Relaxed structures: Pnma Pd3B(010) on P63/mmc MoSe2(0001)

2 cells of Pd3B(010) on 6 of MoSe2(0001), with [100] along [1-100]; the film is strained by +4.7% and +2.3% in the plane and −3.4% along its normal. The learned potential PET-MAD placed the film on the substrate, for up to three pairs of terminations. DFT then relaxed up to 6 Å on each side of the interface, with the rest of the substrate held and the rest of the film rigid, and the same atoms of each slab alone.

The interface (16 B, 24 Mo, 48 Pd and 48 Se atoms), relaxed in r2SCAN+rVV10:
136
Lattice="0 5.733 0 -9.9299 0 0 0 0 53.76" pbc="T T F"
Se -8.27 0.955 7.45
Se -4.96 0.955 7.45
Se -1.65 0.955 7.45
Se -9.925 3.822 7.45
Se -6.615 3.822 7.45
Se -3.305 3.822 7.45
Mo -9.927 1.91 9.104
Mo -6.617 1.91 9.104
Mo -3.307 1.91 9.104
Mo -8.272 4.777 9.104
Mo -4.962 4.777 9.104
Mo -1.652 4.777 9.104
Se -8.273 0.954 10.753
Se -4.963 0.954 10.753
Se -1.653 0.954 10.753
Se -9.928 3.821 10.753
Se -6.617 3.821 10.753
Se -3.308 3.821 10.753
Se -6.62 1.911 14.038
Se -3.31 1.911 14.038
Se 0 1.911 14.038
Se -8.275 4.777 14.038
Se -4.965 4.777 14.038
Se -1.655 4.777 14.038
Mo -8.275 0.956 15.697
Mo -4.965 0.956 15.697
Mo -1.655 0.956 15.697
Mo -6.62 3.822 15.697
Mo -3.31 3.822 15.697
Mo 0 3.822 15.697
Se -6.62 1.911 17.357
Se -3.31 1.911 17.357
Se 0 1.911 17.357
Se -8.275 4.777 17.357
Se -4.965 4.777 17.357
Se -1.655 4.777 17.357
Se -8.275 0.956 20.601
Se -4.965 0.956 20.601
Se -1.655 0.956 20.601
Se -6.62 3.822 20.601
Se -3.31 3.822 20.601
Se 0 3.822 20.601
Mo -6.62 1.911 22.26
Mo -3.31 1.911 22.26
Mo 0 1.911 22.26
Mo -8.275 4.777 22.26
Mo -4.965 4.777 22.26
Mo -1.655 4.777 22.26
Se -8.275 0.956 23.92
Se -4.965 0.956 23.92
Se -1.655 0.956 23.92
Se -6.62 3.822 23.92
Se -3.31 3.822 23.92
Se 0 3.822 23.92
Se -3.315 1.904 27.144
Se -9.921 1.891 27.169
Se -6.621 1.894 27.175
Se -8.269 4.774 27.151
Se -4.963 4.76 27.166
Se -1.66 4.752 27.171
Mo -8.268 0.922 28.836
Mo -4.947 0.945 28.814
Mo -1.678 0.952 28.803
Mo -9.903 3.814 28.811
Mo -6.628 3.822 28.815
Mo -3.325 3.785 28.829
Se -1.645 4.77 30.444
Se -6.598 1.907 30.471
Se -3.313 1.891 30.506
Se -0.021 1.904 30.458
Se -8.263 4.762 30.513
Se -4.983 4.774 30.491
Pd -5.651 2.059 32.796
Pd -6.211 4.931 32.77
Pd -0.584 2.024 32.852
Pd -1.338 4.881 32.859
Pd -7.999 1.165 34.009
Pd -3.073 1.193 33.975
Pd -3.87 4.034 34.003
Pd -8.78 4.064 33.977
B -4.973 0.286 34.166
B -0.006 0.317 34.172
B -6.895 3.151 34.184
B -1.929 3.178 34.173
Pd -5.565 1.961 35.407
Pd -0.618 1.958 35.432
Pd -6.295 4.831 35.399
Pd -1.316 4.824 35.432
Pd -8.043 2.831 36.385
Pd -3.087 2.837 36.39
Pd -8.777 5.701 36.393
Pd -3.817 5.698 36.386
Pd -6.389 0.705 37.726
Pd -1.424 0.705 37.726
B -9.359 1.607 37.729
B -4.394 1.607 37.729
Pd -5.473 3.57 37.726
Pd -0.508 3.57 37.726
B -7.468 4.474 37.725
B -2.503 4.474 37.725
Pd -8.042 2.801 39.054
Pd -3.077 2.801 39.054
Pd -8.785 5.666 39.056
Pd -3.82 5.666 39.056
Pd -5.56 1.959 40.072
Pd -0.595 1.959 40.072
Pd -6.303 4.826 40.073
Pd -1.338 4.826 40.073
B -4.984 0.286 41.4
B -0.019 0.286 41.4
Pd -7.954 1.188 41.4
Pd -2.989 1.188 41.4
B -6.881 3.152 41.401
B -1.916 3.152 41.401
Pd -8.875 4.053 41.4
Pd -3.91 4.053 41.4
Pd -5.591 1.88 42.752
Pd -0.626 1.88 42.752
Pd -6.276 4.747 42.752
Pd -1.311 4.747 42.752
Pd -8.088 2.792 43.69
Pd -3.123 2.792 43.69
Pd -8.746 5.657 43.688
Pd -3.781 5.657 43.688
B -9.355 1.501 44.989
B -4.39 1.501 44.989
B -7.484 4.371 44.992
B -2.52 4.371 44.992
Pd -6.294 0.624 45.175
Pd -1.329 0.624 45.175
Pd -5.585 3.489 45.174
Pd -0.62 3.489 45.174
Pd -8.129 2.56 46.292
Pd -3.164 2.56 46.292
Pd -8.722 5.429 46.29
Pd -3.757 5.429 46.29

The strained slab of Pnma Pd3B(010) alone (16 B and 48 Pd atoms), relaxed in r2SCAN+rVV10:
64
Lattice="0 5.733 0 -9.9299 0 0 0 0 26.88" pbc="T T F"
Pd -5.628 2.119 6.715
Pd -0.662 2.113 6.714
Pd -6.263 4.984 6.715
Pd -1.299 4.978 6.714
Pd -8.044 1.212 7.87
Pd -3.078 1.212 7.869
Pd -8.811 4.079 7.869
Pd -3.845 4.079 7.869
B -5.001 0.336 7.986
B -0.038 0.335 7.984
B -6.889 3.201 7.992
B -1.921 3.201 7.99
Pd -5.589 1.922 9.311
Pd -0.625 1.923 9.31
Pd -6.293 4.79 9.311
Pd -1.328 4.791 9.311
Pd -8.059 2.811 10.265
Pd -3.094 2.811 10.265
Pd -8.787 5.678 10.268
Pd -3.822 5.678 10.268
Pd -6.397 0.682 11.604
Pd -1.432 0.682 11.604
B -9.367 1.583 11.607
B -4.403 1.583 11.607
Pd -5.481 3.547 11.604
Pd -0.516 3.547 11.604
B -7.476 4.45 11.603
B -2.511 4.45 11.603
Pd -8.05 2.777 12.932
Pd -3.085 2.777 12.932
Pd -8.793 5.642 12.934
Pd -3.828 5.642 12.934
Pd -5.568 1.935 13.951
Pd -0.603 1.935 13.951
Pd -6.311 4.802 13.951
Pd -1.346 4.802 13.951
B -4.992 0.262 15.278
B -0.027 0.262 15.278
Pd -7.962 1.164 15.278
Pd -2.997 1.164 15.278
B -6.889 3.128 15.279
B -1.924 3.128 15.279
Pd -8.883 4.029 15.278
Pd -3.918 4.029 15.278
Pd -5.599 1.856 16.631
Pd -0.634 1.856 16.631
Pd -6.284 4.723 16.63
Pd -1.319 4.723 16.63
Pd -8.096 2.768 17.569
Pd -3.131 2.768 17.569
Pd -8.754 5.634 17.566
Pd -3.789 5.634 17.566
B -9.364 1.477 18.867
B -4.399 1.477 18.867
B -7.493 4.347 18.87
B -2.528 4.347 18.87
Pd -6.302 0.601 19.053
Pd -1.337 0.601 19.053
Pd -5.593 3.466 19.052
Pd -0.628 3.466 19.052
Pd -8.137 2.536 20.17
Pd -3.172 2.536 20.17
Pd -8.73 5.405 20.168
Pd -3.765 5.405 20.168
